Relaxed structures from a DFT study of self-trapped holes (a peroxide at charge +2) in amorphous In-Ga-Zn oxide (In:Ga:Zn = 1:3:6)

They can include metastable forms and reference structures, such as a clean host or a free molecule. Learned potentials proposed many of the starting structures, and made any amorphous part.

A periodic cell (Ga21In7O84Zn42), relaxed in r2SCAN:
154
Lattice="12.4726 0 0 0 12.4726 0 0 0 12.4726" pbc="T T T"
O 10.523 8.19 0.039
O 4.2 8.809 0.006
Zn 1.954 1.996 0.07
O 5.731 11.484 0.072
O 2.783 5.966 0.174
Ga 2.508 9.436 0.2
Zn 9.569 11.863 0.197
Ga 10.431 6.362 0.321
O 8.087 0.636 0.536
Ga 8.861 9.083 0.567
O 3.563 0.891 0.802
O 11.579 11.039 0.766
Zn 12.312 9.09 0.881
O 10.916 2.596 0.962
O 4.779 3.625 1.254
Zn 6.676 7.177 1.327
O 1.628 3.383 1.44
Zn 11.932 0.738 1.527
O 7.612 3.703 1.518
In 12.092 4.251 1.533
Zn 3.227 4.713 1.54
Zn 6.829 11.985 1.635
In 8.958 2.144 1.732
O 1.696 9.762 1.83
O 10.468 5.55 1.941
O 8.448 7.772 1.933
O 9.044 10.466 1.852
Zn 2.305 11.728 1.86
Ga 4.535 1.986 1.968
O 10.193 0.438 2.387
O 1.036 0.51 2.534
O 11.329 8.92 2.548
O 6.385 10.295 2.515
Ga 10.813 10.712 2.477
O 6.053 1.115 2.578
O 5.951 6.077 2.637
O 0.957 6.945 2.721
Ga 6.939 4.596 2.966
Zn 9.251 6.471 3.139
Zn 7.961 9.421 3.172
Zn 2.106 8.539 3.251
O 3.673 11.462 3.263
In 1.399 2.328 3.387
O 3.349 5.256 3.503
O 3.966 8.496 3.491
Ga 4.851 10.095 3.47
O 3.529 2.09 3.57
O 0.102 4.073 3.568
Ga 12.085 7.744 3.679
Zn 4.647 6.757 3.809
Zn 1.513 5.516 3.885
O 8.444 1.945 4.044
Ga 6.594 1.865 4.191
O 8.229 5.206 4.16
O 11.203 11.191 4.177
O 6.013 3.632 4.324
In 9.775 0.212 4.442
Zn 3.876 0.372 4.535
Zn 4.067 3.766 4.532
O 10.767 6.767 4.485
O 8.108 8.459 4.75
Zn 11.491 5.025 4.932
O 0.804 8.603 4.905
O 1.015 1.965 5.347
O 5.555 10.149 5.256
O 8.337 11.463 5.294
O 5.636 0.908 5.433
Zn 12.156 10.122 5.429
O 5.733 7.065 5.49
O 0.779 5.681 5.732
Zn 9.622 7.71 5.729
Zn 9.118 2.737 5.819
Ga 6.608 8.682 5.813
Zn 6.625 11.762 5.937
In 7.138 5.369 5.962
O 10.351 1.194 6.151
O 10.706 3.959 6.243
Zn 11.951 2.535 6.349
O 3.305 3.774 6.27
Zn 1.375 0.433 6.402
O 10.607 9.233 6.406
O 3.224 12.207 6.352
Zn 1.14 7.51 6.582
Zn 9.011 10.388 6.704
Zn 4.18 10.514 6.715
O 0.303 11.317 6.809
O 7.991 3.733 6.928
Ga 1.884 4.732 6.896
O 8.717 6.529 6.996
Zn 4.46 6.886 7.022
Zn 4.607 0.819 7.272
O 7.562 9.17 7.35
O 2.632 6.41 7.437
Zn 11.223 0.038 7.536
O 5.677 5.416 7.507
O 4.421 8.799 7.465
Zn 4.653 3.838 7.644
Zn 9.522 4.748 7.645
O 5.649 11.634 7.654
O 0.096 1.403 7.788
O 0.407 8.639 7.969
Ga 11.149 9.374 8.211
O 10.12 11.097 8.27
Ga 8.274 7.757 8.353
Zn 1.19 10.644 8.36
O 4.843 2.169 8.471
O 1.232 4.072 8.472
O 9.892 8.29 9.071
Ga 4.223 8.841 9.283
In 1.115 2.052 9.441
O 10.216 4.88 9.375
Zn 2.78 5.736 9.401
Ga 6.005 11.598 9.448
Zn 6.041 5.399 9.472
O 7.07 7.079 9.486
O 2.573 9.739 9.487
O 1.203 12.266 9.604
O 4.261 4.478 9.735
Zn 12.159 4.817 9.667
Zn 1.011 8.384 9.873
Zn 9.242 11.631 9.944
O 7.519 12.46 9.94
O 4.021 7.193 9.981
O 1.022 6.358 10.101
O 5.579 9.873 10.093
O 12.021 9.886 10.071
Ga 4.412 2.681 10.189
O 4.48 12.418 10.193
Zn 2.835 11.535 10.346
O 12.155 3.072 10.544
O 7.133 4.189 10.55
Ga 8.966 4.351 10.639
O 2.73 2.185 10.758
Zn 10.399 9.011 10.772
O 10.571 0.201 11.042
Zn 7.626 1.526 11.179
O 9.26 2.634 11.255
Zn 7.476 6.9 11.302
In 0.029 11.644 11.304
O 5.666 2.047 11.482
Ga 11.042 2.017 11.537
O 9.119 10.289 11.519
O 9.043 5.858 11.757
Ga 4.784 0.453 11.945
Zn 4.313 6.842 11.862
Ga 1.197 6.442 11.966
O 1.118 8.33 12.015
Ga 5.71 9.757 11.962
O 2.105 11.15 12.118
O 0.268 1.07 12.217
O 5.999 6.068 12.292
Zn 6.288 4.079 12.446
O 12.109 5.587 12.357
O 7.103 8.631 12.391

A periodic cell (Ga21In7O84Zn42, charge +2), relaxed in r2SCAN:
154
Lattice="12.4726 0 0 0 12.4726 0 0 0 12.4726" pbc="T T T"
O 7.097 8.656 0.004
O 4.227 8.853 0.035
Zn 1.981 1.972 0.073
O 2.806 5.883 0.147
O 10.636 8.201 0.051
O 5.743 11.486 0.11
Ga 2.515 9.448 0.208
Zn 9.637 11.865 0.2
O 5.868 6.022 0.364
Ga 10.438 6.387 0.432
O 8.143 0.619 0.547
Ga 8.962 9.097 0.636
O 3.634 0.976 0.79
O 11.59 11.071 0.767
O 10.906 2.586 0.892
Zn 12.332 9.059 0.886
O 7.653 3.665 1.44
Zn 11.962 0.779 1.453
O 1.668 3.34 1.46
O 4.969 3.658 1.512
In 12.116 4.209 1.525
Zn 3.235 4.602 1.495
Zn 6.886 11.93 1.616
In 8.992 2.131 1.783
O 8.624 7.705 1.829
O 1.673 9.764 1.826
O 5.933 6.262 1.857
Zn 6.744 8.094 1.938
O 9.065 10.516 1.934
Zn 2.286 11.715 1.861
O 10.501 5.483 2.008
Ga 4.584 1.931 2.06
O 10.264 0.475 2.419
O 1.033 0.514 2.518
O 6.418 10.029 2.514
Ga 10.892 10.753 2.495
O 6.113 1.031 2.611
O 11.365 8.951 2.58
Ga 6.64 4.543 2.683
O 0.931 6.935 2.714
Zn 9.21 6.401 3.118
O 3.729 11.486 3.205
Zn 2.042 8.541 3.255
O 3.948 8.476 3.297
O 3.425 5.225 3.446
In 1.37 2.281 3.473
Ga 4.822 10.073 3.454
O 3.518 2.044 3.609
O 0.15 4.056 3.563
Zn 8.152 9.979 3.586
Zn 4.54 6.75 3.719
Ga 12.031 7.694 3.687
Zn 1.555 5.507 3.829
O 7.699 5.522 3.861
O 8.492 1.97 4.047
Ga 6.654 1.874 4.204
O 5.966 3.613 4.227
O 11.22 11.206 4.212
In 9.839 0.26 4.462
O 10.714 6.705 4.505
Zn 3.89 0.333 4.567
Zn 4.04 3.708 4.569
O 8.018 8.425 4.649
Zn 11.545 4.98 4.948
O 0.783 8.572 4.898
O 8.315 11.342 5.108
O 5.517 10.133 5.229
O 5.598 7.057 5.342
O 5.685 0.902 5.432
Zn 12.157 10.097 5.438
O 1.027 2.019 5.464
O 0.855 5.702 5.68
Zn 9.541 7.712 5.693
In 7.066 5.376 5.845
Ga 6.554 8.635 5.774
Zn 6.631 11.735 5.912
Zn 9.184 2.654 5.981
O 10.178 1.061 6.287
O 3.39 3.875 6.322
O 10.727 3.95 6.287
Zn 1.334 0.415 6.43
O 10.567 9.212 6.369
O 3.232 12.208 6.365
Zn 1.094 7.498 6.586
Zn 12.187 2.803 6.732
Zn 8.98 10.377 6.701
O 7.954 3.78 6.8
Zn 4.183 10.513 6.751
O 0.308 11.272 6.83
Ga 1.913 4.765 6.91
Zn 4.396 6.88 6.948
O 8.602 6.555 6.969
Zn 4.626 0.841 7.253
O 7.522 9.139 7.302
O 5.718 5.542 7.503
O 2.611 6.421 7.535
O 4.454 8.774 7.469
Zn 9.457 4.816 7.597
O 5.673 11.638 7.631
Zn 11.196 12.464 7.553
Zn 4.787 3.892 7.664
O 0.061 1.308 7.869
O 0.378 8.605 7.987
O 0.9 3.933 8.184
Ga 11.118 9.336 8.182
O 10.077 11.037 8.259
O 4.958 2.186 8.444
Ga 8.218 7.755 8.398
Zn 1.18 10.594 8.393
O 9.874 8.268 9.055
O 10.134 4.92 9.34
Ga 4.273 8.803 9.295
Ga 6.014 11.612 9.425
In 1.065 1.958 9.525
Zn 5.921 5.665 9.5
Zn 2.854 5.824 9.483
O 2.608 9.659 9.52
Zn 12.09 4.802 9.578
O 1.261 12.201 9.621
O 4.244 4.476 9.668
O 7.13 7.192 9.705
Zn 0.977 8.356 9.896
Zn 9.262 11.57 9.958
O 7.541 12.41 9.957
Ga 4.41 2.675 10.128
O 1.052 6.287 10.096
O 4.244 7.148 10.076
O 5.586 9.897 10.083
O 12.016 9.875 10.082
O 4.505 12.442 10.206
Zn 2.89 11.474 10.36
O 12.116 3.098 10.514
O 2.735 2.222 10.735
O 7.038 4.546 10.711
Ga 8.914 4.455 10.654
Zn 10.392 8.943 10.764
O 10.564 0.222 11.021
Zn 7.698 1.429 11.192
O 9.182 2.691 11.161
In 0.04 11.629 11.297
O 5.7 2.093 11.456
Ga 10.969 2.056 11.476
Zn 7.454 6.867 11.585
O 9.163 10.264 11.574
O 9.09 5.893 11.819
Ga 4.832 0.475 11.949
Ga 5.749 9.774 11.931
Ga 1.198 6.394 11.973
Zn 4.285 6.939 12.023
O 1.18 8.29 12.006
O 0.304 1.083 12.136
O 2.148 11.172 12.148
Zn 6.35 3.85 12.405
O 12.112 5.591 12.407

A periodic cell (Ga21In7O84Zn42, charge +2), relaxed in HSE06:
154
Lattice="12.4726 0 0 0 12.4726 0 0 0 12.4726" pbc="T T T"
O 10.638 8.191 0.047
O 4.224 8.866 0.039
Zn 1.975 1.975 0.066
O 2.804 5.882 0.144
O 5.737 11.49 0.096
Ga 2.511 9.454 0.206
Zn 9.628 11.861 0.217
O 5.868 6.035 0.387
Ga 10.44 6.382 0.433
O 8.136 0.625 0.55
Ga 8.973 9.093 0.632
O 3.64 0.994 0.777
O 11.6 11.065 0.777
O 10.898 2.592 0.898
Zn 12.337 9.05 0.888
Zn 11.955 0.772 1.463
O 1.658 3.342 1.461
O 7.647 3.65 1.451
O 4.963 3.663 1.506
In 12.107 4.204 1.531
Zn 3.227 4.606 1.497
Zn 6.86 11.947 1.605
In 8.992 2.128 1.774
O 5.95 6.258 1.835
O 8.629 7.698 1.811
O 1.682 9.76 1.827
Zn 6.755 8.098 1.923
O 9.08 10.502 1.933
Zn 2.269 11.702 1.891
O 10.493 5.47 2.002
Ga 4.575 1.943 2.054
O 10.25 0.482 2.414
O 1.03 0.525 2.522
O 6.416 10.031 2.515
Ga 10.898 10.73 2.492
O 6.091 1.033 2.609
O 11.376 8.939 2.581
Ga 6.644 4.544 2.684
O 0.937 6.941 2.734
Zn 9.204 6.394 3.11
O 3.733 11.476 3.212
Zn 2.043 8.547 3.262
O 3.949 8.475 3.325
In 1.371 2.283 3.467
O 3.424 5.231 3.451
Ga 4.825 10.067 3.458
O 3.51 2.048 3.601
O 0.156 4.054 3.557
Zn 8.148 9.989 3.584
Ga 12.038 7.695 3.698
Zn 1.552 5.506 3.834
Zn 4.534 6.752 3.752
O 7.691 5.517 3.871
O 8.486 1.957 4.033
Ga 6.651 1.876 4.188
O 5.962 3.605 4.209
O 11.214 11.206 4.199
In 9.835 0.252 4.447
O 10.714 6.707 4.497
Zn 3.897 0.337 4.56
Zn 4.041 3.707 4.561
O 8.025 8.425 4.636
Zn 11.549 4.985 4.944
O 0.777 8.581 4.905
O 8.321 11.343 5.109
O 5.53 10.125 5.228
O 5.696 0.902 5.419
O 1.026 2.002 5.443
O 5.613 7.059 5.359
Zn 12.152 10.11 5.442
O 0.852 5.712 5.685
Zn 9.54 7.71 5.688
Ga 6.572 8.631 5.761
Zn 9.196 2.657 5.947
In 7.081 5.38 5.857
Zn 6.631 11.737 5.901
O 10.179 1.053 6.258
O 3.376 3.894 6.308
O 10.738 3.939 6.273
Zn 1.348 0.409 6.431
O 10.563 9.211 6.368
O 3.245 12.211 6.359
Zn 1.094 7.51 6.593
Zn 12.204 2.794 6.717
Zn 8.982 10.375 6.706
Zn 4.204 10.515 6.748
O 7.967 3.78 6.78
O 0.308 11.273 6.838
Ga 1.909 4.781 6.911
O 8.609 6.553 6.971
Zn 4.415 6.891 6.977
Zn 4.652 0.836 7.244
O 7.529 9.124 7.291
O 5.725 5.527 7.497
O 2.613 6.425 7.535
O 4.432 8.781 7.489
Zn 11.2 12.471 7.528
Zn 9.47 4.803 7.585
O 5.69 11.638 7.634
Zn 4.753 3.896 7.662
O 0.079 1.306 7.864
O 0.358 8.604 7.998
O 0.899 3.936 8.172
Ga 11.104 9.331 8.175
O 10.086 11.038 8.26
O 4.928 2.188 8.438
Ga 8.222 7.75 8.398
Zn 1.127 10.604 8.437
O 9.868 8.278 9.06
O 10.132 4.908 9.334
Ga 4.256 8.812 9.309
Ga 6.009 11.611 9.43
In 1.056 1.956 9.522
Zn 5.942 5.642 9.49
Zn 2.861 5.836 9.488
O 2.596 9.663 9.533
Zn 12.09 4.788 9.569
O 1.243 12.216 9.646
O 4.245 4.476 9.665
O 7.138 7.181 9.7
Zn 0.977 8.356 9.903
Zn 9.27 11.575 9.962
O 7.539 12.401 9.954
Ga 4.399 2.676 10.121
O 1.053 6.287 10.106
O 4.237 7.16 10.086
O 5.576 9.901 10.088
O 12.03 9.892 10.094
O 4.499 12.435 10.207
Zn 2.874 11.479 10.368
O 12.113 3.081 10.508
O 2.722 2.23 10.718
Ga 8.921 4.449 10.653
O 7.052 4.544 10.718
Zn 10.408 8.957 10.766
O 10.562 0.22 11.044
Zn 7.703 1.426 11.181
O 9.19 2.689 11.158
In 0.036 11.639 11.317
O 5.693 2.095 11.441
Ga 10.97 2.053 11.486
Zn 7.467 6.863 11.581
O 9.173 10.262 11.58
O 9.104 5.887 11.812
Ga 4.831 0.483 11.941
Ga 5.748 9.775 11.931
Ga 1.199 6.392 11.975
Zn 4.28 6.948 12.034
O 1.186 8.284 12.018
O 0.291 1.086 12.15
O 2.136 11.171 12.154
Zn 6.35 3.847 12.408
O 12.123 5.593 12.435
O 7.101 8.663 12.467

A periodic cell (Ga21In7O84Zn42), relaxed in HSE06:
154
Lattice="12.4726 0 0 0 12.4726 0 0 0 12.4726" pbc="T T T"
O 10.521 8.181 0.038
O 4.203 8.822 0.005
Zn 1.95 1.991 0.062
O 5.733 11.484 0.06
O 2.785 5.966 0.174
Ga 2.509 9.44 0.194
Zn 9.557 11.86 0.207
Ga 10.438 6.356 0.321
O 8.083 0.644 0.54
Ga 8.867 9.076 0.56
O 3.571 0.897 0.789
O 11.588 11.038 0.778
Zn 12.325 9.091 0.888
O 10.902 2.6 0.964
O 4.772 3.618 1.243
Zn 6.682 7.172 1.322
O 1.617 3.377 1.441
Zn 11.922 0.727 1.529
O 7.614 3.694 1.54
In 12.083 4.238 1.536
Zn 3.223 4.707 1.538
Zn 6.808 11.993 1.631
In 8.955 2.141 1.731
O 1.712 9.758 1.828
O 9.056 10.455 1.845
O 10.465 5.537 1.933
O 8.449 7.77 1.929
Zn 2.292 11.717 1.884
Ga 4.527 1.987 1.963
O 10.179 0.447 2.392
O 1.033 0.52 2.528
O 6.381 10.3 2.521
Ga 10.814 10.696 2.476
O 6.039 1.116 2.577
O 5.956 6.073 2.633
O 11.343 8.915 2.551
O 0.965 6.959 2.742
Ga 6.935 4.595 2.978
Zn 9.258 6.459 3.133
Zn 7.956 9.41 3.151
Zn 2.112 8.547 3.261
O 3.676 11.457 3.27
In 1.399 2.326 3.379
O 3.351 5.256 3.501
O 3.971 8.498 3.505
Ga 4.852 10.094 3.476
O 3.521 2.091 3.561
O 0.113 4.074 3.558
Ga 12.092 7.75 3.691
Zn 4.659 6.757 3.807
Zn 1.517 5.517 3.883
O 8.437 1.936 4.043
Ga 6.592 1.864 4.181
O 8.211 5.222 4.17
O 11.192 11.19 4.168
O 6.008 3.622 4.316
In 9.771 0.208 4.436
Zn 3.877 0.375 4.534
Zn 4.063 3.764 4.526
O 10.771 6.771 4.48
O 8.113 8.476 4.745
Zn 11.504 5.03 4.929
O 0.8 8.617 4.913
O 1.012 1.946 5.323
O 5.565 10.143 5.257
O 8.35 11.484 5.321
O 5.643 0.906 5.422
Zn 12.147 10.136 5.436
O 5.744 7.065 5.499
O 0.783 5.691 5.732
Zn 9.619 7.713 5.719
Zn 9.124 2.735 5.809
Ga 6.619 8.679 5.806
Zn 6.624 11.762 5.929
In 7.151 5.375 5.979
O 10.355 1.186 6.135
O 10.718 3.95 6.225
Zn 11.954 2.512 6.332
O 3.291 3.792 6.261
Zn 1.383 0.43 6.405
O 10.604 9.231 6.409
O 3.232 12.213 6.351
Zn 1.139 7.521 6.589
Zn 9.01 10.386 6.714
Zn 4.197 10.519 6.716
O 0.301 11.318 6.819
O 8.003 3.739 6.919
Ga 1.88 4.747 6.899
O 8.726 6.531 6.996
Zn 4.473 6.894 7.039
Zn 4.633 0.816 7.264
O 7.566 9.155 7.345
O 2.634 6.413 7.437
Zn 11.226 0.041 7.525
O 5.679 5.404 7.497
O 4.401 8.804 7.478
Zn 4.625 3.843 7.643
Zn 9.543 4.745 7.627
O 5.66 11.635 7.659
O 0.111 1.403 7.784
O 0.388 8.636 7.982
Ga 11.136 9.368 8.209
O 10.128 11.095 8.276
Ga 8.279 7.752 8.353
Zn 1.14 10.653 8.402
O 4.822 2.171 8.465
O 1.217 4.072 8.458
O 9.888 8.297 9.077
Ga 4.207 8.853 9.29
In 1.103 2.059 9.437
O 10.216 4.872 9.366
Zn 2.783 5.751 9.402
Zn 6.061 5.371 9.454
O 7.084 7.059 9.479
O 2.563 9.746 9.493
Ga 5.999 11.598 9.453
O 1.184 12.281 9.625
O 4.259 4.476 9.722
Zn 12.159 4.807 9.657
Zn 1.011 8.383 9.88
Zn 9.245 11.633 9.949
O 7.515 12.452 9.938
O 4.004 7.211 9.99
O 1.02 6.354 10.113
O 5.571 9.875 10.094
O 12.031 9.9 10.079
Ga 4.401 2.68 10.18
O 4.473 12.408 10.197
Zn 2.818 11.542 10.351
O 12.149 3.061 10.54
O 7.146 4.192 10.562
Ga 8.976 4.348 10.636
O 2.717 2.193 10.741
Zn 10.413 9.021 10.776
O 10.569 0.198 11.06
Zn 7.626 1.526 11.17
O 9.265 2.632 11.241
Zn 7.481 6.887 11.296
In 0.024 11.654 11.317
O 5.657 2.045 11.463
Ga 11.039 2.014 11.541
O 9.128 10.287 11.522
O 9.061 5.854 11.749
Ga 4.788 0.455 11.938
Zn 4.312 6.85 11.865
Ga 1.201 6.439 11.97
O 1.125 8.324 12.023
Ga 5.716 9.756 11.958
O 2.091 11.146 12.12
O 0.255 1.073 12.225
O 6.002 6.077 12.29
O 12.123 5.59 12.386
O 7.112 8.634 12.382
Zn 6.291 4.088 12.458

A periodic cell (Ga21In7O84Zn42), relaxed in r2SCAN:
154
Lattice="12.4726 0 0 0 12.4726 0 0 0 12.4726" pbc="T T T"
Zn 1.949 1.992 0.048
O 10.58 8.218 0.038
O 5.696 11.477 0.063
O 2.741 5.969 0.157
Ga 2.503 9.439 0.175
Zn 9.589 11.854 0.225
O 8.097 0.631 0.521
Ga 10.241 6.423 0.528
Ga 8.881 9.069 0.632
O 3.556 0.891 0.785
Zn 12.301 9.043 0.842
O 11.59 11.042 0.759
O 10.935 2.579 0.94
O 4.758 3.639 1.214
Zn 6.749 7.148 1.32
O 1.62 3.367 1.422
Zn 11.94 0.741 1.494
O 7.602 3.694 1.515
In 12.082 4.261 1.525
Zn 3.194 4.708 1.508
O 8.675 7.452 1.637
Zn 6.799 12.038 1.589
In 8.976 2.162 1.693
O 1.7 9.753 1.81
Zn 2.305 11.717 1.839
Ga 4.516 2.006 1.94
O 9.107 10.409 1.93
O 10.421 5.423 2.052
O 10.194 0.444 2.36
O 1.032 0.493 2.516
O 6.038 1.147 2.545
Ga 10.901 10.678 2.476
O 6.022 6.088 2.648
O 11.391 8.894 2.559
O 6.446 10.402 2.571
O 0.992 6.932 2.746
Ga 6.977 4.588 2.98
Zn 9.228 6.495 3.234
Zn 2.134 8.531 3.224
O 3.671 11.447 3.25
In 1.395 2.308 3.373
O 4.007 8.489 3.412
Ga 4.871 10.097 3.431
O 3.367 5.244 3.475
Zn 8.057 9.942 3.519
O 3.528 2.083 3.56
O 0.132 4.055 3.564
Ga 12.125 7.728 3.709
Zn 4.654 6.74 3.761
Zn 1.535 5.489 3.895
O 8.444 1.92 4.035
Ga 6.593 1.858 4.162
O 8.241 5.168 4.211
O 11.238 11.194 4.174
O 6.015 3.623 4.322
In 9.819 0.227 4.405
Zn 3.879 0.362 4.516
Zn 4.068 3.761 4.521
O 10.791 6.778 4.521
O 8.121 8.366 4.571
Zn 11.487 5.006 4.896
O 0.844 8.607 4.919
O 8.345 11.328 5.112
O 5.582 10.091 5.227
O 0.993 1.912 5.328
O 5.674 0.858 5.4
Zn 12.18 10.113 5.432
O 5.715 7.017 5.471
O 0.777 5.668 5.73
Zn 9.608 7.726 5.731
Ga 6.646 8.597 5.7
Zn 9.1 2.726 5.796
Zn 6.641 11.703 5.881
In 7.115 5.321 5.984
O 10.304 1.148 6.162
O 10.696 3.927 6.202
Zn 11.941 2.509 6.331
O 3.303 3.774 6.259
O 3.254 12.193 6.341
Zn 1.393 0.41 6.409
O 10.601 9.249 6.394
Zn 1.149 7.498 6.588
Zn 9.016 10.411 6.703
Zn 4.214 10.494 6.702
O 0.305 11.306 6.821
O 7.986 3.697 6.943
Ga 1.88 4.725 6.897
O 8.706 6.516 6.976
Zn 4.458 6.887 7.031
Zn 4.656 0.801 7.249
O 7.588 9.126 7.23
O 2.628 6.398 7.447
O 5.673 5.421 7.53
O 4.387 8.79 7.474
Zn 11.229 0.028 7.552
Zn 9.525 4.725 7.619
O 5.706 11.614 7.623
Zn 4.636 3.846 7.652
O 0.085 1.4 7.782
O 0.388 8.62 7.97
Ga 11.136 9.376 8.214
Ga 8.252 7.744 8.329
O 10.08 11.107 8.255
O 4.851 2.16 8.446
Zn 1.193 10.61 8.36
O 1.224 4.058 8.465
O 9.852 8.314 9.054
O 10.208 4.859 9.346
Ga 4.212 8.821 9.294
In 1.108 2.049 9.435
Zn 2.756 5.728 9.423
Ga 6.011 11.578 9.434
Zn 6.006 5.432 9.507
O 7.051 7.117 9.489
O 2.562 9.714 9.504
O 1.194 12.252 9.581
O 4.24 4.458 9.721
Zn 12.139 4.82 9.659
Zn 0.979 8.365 9.877
O 7.516 12.446 9.937
O 4.043 7.16 9.974
O 11.978 9.884 10.049
Zn 9.236 11.611 9.973
O 0.99 6.331 10.114
O 5.589 9.854 10.084
Ga 4.416 2.665 10.167
O 4.48 12.398 10.159
Zn 2.826 11.531 10.327
O 12.159 3.081 10.545
O 7.128 4.205 10.549
Ga 8.968 4.367 10.638
O 2.738 2.149 10.736
Zn 10.359 8.974 10.777
O 10.566 0.195 11.036
Zn 7.625 1.525 11.162
O 9.253 2.642 11.256
Zn 7.487 6.913 11.304
In 0.023 11.632 11.285
O 5.664 2.029 11.46
Ga 11.038 2.016 11.52
O 9.108 10.284 11.562
O 9.065 5.882 11.72
Ga 4.761 0.446 11.915
Zn 4.289 6.844 11.881
Ga 1.126 6.436 11.988
O 1.128 8.334 11.977
Ga 5.716 9.748 11.957
O 2.101 11.157 12.103
O 0.274 1.061 12.181
O 5.989 6.082 12.274
Zn 6.283 4.098 12.437
O 4.193 8.812 12.45
O 12.025 5.678 12.456
O 7.098 8.649 12.468

A periodic cell (Ga21In7O84Zn42, charge +1, net moment 1 μB), relaxed in r2SCAN:
154
Lattice="12.4726 0 0 0 12.4726 0 0 0 12.4726" pbc="T T T"
O 10.54 8.182 0.023
O 4.22 8.801 0.025
Zn 1.955 1.993 0.07
O 5.739 11.509 0.091
O 2.829 5.928 0.178
Ga 2.525 9.432 0.215
Zn 9.578 11.86 0.198
Ga 10.455 6.351 0.292
O 8.097 0.64 0.536
Ga 8.877 9.085 0.545
O 3.616 1.003 0.797
O 11.587 11.034 0.769
Zn 12.316 9.069 0.875
O 10.918 2.596 0.955
Zn 6.712 7.207 1.333
O 7.636 3.703 1.426
Zn 11.922 0.733 1.516
O 1.677 3.384 1.455
In 12.114 4.239 1.522
O 4.949 3.722 1.574
Zn 3.231 4.702 1.577
In 8.965 2.147 1.746
Zn 6.849 11.988 1.651
O 1.676 9.74 1.834
O 9.052 10.468 1.839
O 10.467 5.523 1.91
O 8.47 7.781 1.913
Zn 2.268 11.692 1.876
Ga 4.551 1.977 2.049
O 10.191 0.447 2.393
O 1.033 0.509 2.513
O 11.319 8.897 2.541
O 6.384 10.287 2.505
Ga 10.823 10.692 2.475
O 6.092 1.127 2.611
Ga 6.518 4.398 2.701
O 6.015 6.172 2.74
O 0.94 6.92 2.723
Zn 9.223 6.417 3.06
Zn 7.974 9.438 3.164
O 3.682 11.488 3.235
Zn 2.069 8.53 3.265
In 1.381 2.304 3.402
O 3.378 5.267 3.543
O 3.941 8.518 3.456
Ga 4.845 10.11 3.459
O 3.507 2.07 3.611
O 0.119 4.066 3.556
Ga 12.047 7.706 3.671
O 7.883 5.351 3.909
Zn 1.524 5.512 3.892
Zn 4.593 6.8 3.863
O 8.459 1.966 4.054
Ga 6.62 1.851 4.248
O 11.212 11.184 4.17
O 5.966 3.607 4.335
In 9.785 0.204 4.441
O 10.703 6.716 4.448
Zn 3.867 0.35 4.564
Zn 4.019 3.731 4.591
O 8.08 8.46 4.73
Zn 11.511 5.006 4.925
O 0.767 8.571 4.9
O 5.529 10.162 5.254
O 8.33 11.466 5.285
O 0.981 1.941 5.354
Zn 12.158 10.117 5.43
O 5.634 0.899 5.459
O 5.691 7.105 5.496
O 0.773 5.678 5.73
Zn 9.601 7.721 5.693
Ga 6.597 8.709 5.806
Zn 9.134 2.674 5.873
In 7.052 5.388 5.887
Zn 6.625 11.752 5.965
O 10.345 1.162 6.174
O 10.695 3.948 6.222
O 3.262 3.738 6.312
Zn 1.363 0.421 6.42
Zn 11.948 2.531 6.388
O 10.602 9.219 6.39
O 3.217 12.21 6.371
Zn 1.12 7.506 6.59
Zn 9.018 10.396 6.695
Zn 4.168 10.518 6.736
O 7.974 3.784 6.809
O 0.306 11.293 6.827
Ga 1.859 4.733 6.916
O 8.655 6.539 6.94
Zn 4.431 6.911 7.04
Zn 4.601 0.821 7.289
O 7.557 9.19 7.337
O 5.641 5.418 7.465
O 2.613 6.407 7.45
O 4.406 8.809 7.492
Zn 11.23 0.015 7.558
Zn 9.498 4.799 7.579
Zn 4.637 3.833 7.653
O 5.639 11.634 7.672
O 0.089 1.385 7.81
O 0.408 8.632 7.983
Ga 11.149 9.357 8.196
Ga 8.262 7.768 8.33
O 10.121 11.075 8.271
Zn 1.192 10.642 8.394
O 4.897 2.171 8.478
O 1.189 4.053 8.464
O 9.892 8.271 9.049
O 10.231 4.885 9.298
Ga 4.228 8.853 9.312
Zn 6.018 5.453 9.416
Zn 2.798 5.757 9.413
In 1.101 2.049 9.461
O 7.06 7.117 9.482
O 2.581 9.745 9.534
Ga 6.003 11.617 9.463
Zn 12.164 4.818 9.639
O 1.228 12.266 9.629
O 4.265 4.484 9.72
Zn 1.01 8.384 9.892
Zn 9.25 11.621 9.943
O 7.529 12.464 9.943
O 4.079 7.185 9.992
O 1.046 6.354 10.11
O 5.567 9.903 10.119
O 12.03 9.886 10.082
O 4.501 0.002 10.226
Ga 4.41 2.685 10.175
Zn 2.863 11.553 10.384
O 7.168 4.261 10.452
O 12.149 3.089 10.558
Ga 9.003 4.366 10.573
O 2.731 2.213 10.757
Zn 10.401 8.997 10.75
O 10.572 0.204 11.046
Zn 7.67 1.501 11.183
O 9.26 2.654 11.219
Zn 7.477 6.876 11.292
In 0.037 11.641 11.314
Ga 11.036 2.023 11.532
O 5.689 2.139 11.511
O 9.131 10.285 11.509
O 9.074 5.86 11.712
Zn 4.351 6.839 11.877
Ga 4.834 0.505 11.97
Ga 1.237 6.426 11.973
O 1.149 8.313 12.024
Ga 5.717 9.776 11.984
O 0.275 1.074 12.212
O 2.142 11.166 12.165
Zn 6.421 4.04 12.306
O 12.143 5.585 12.366
O 6.026 6.028 12.368
O 7.107 8.627 12.379
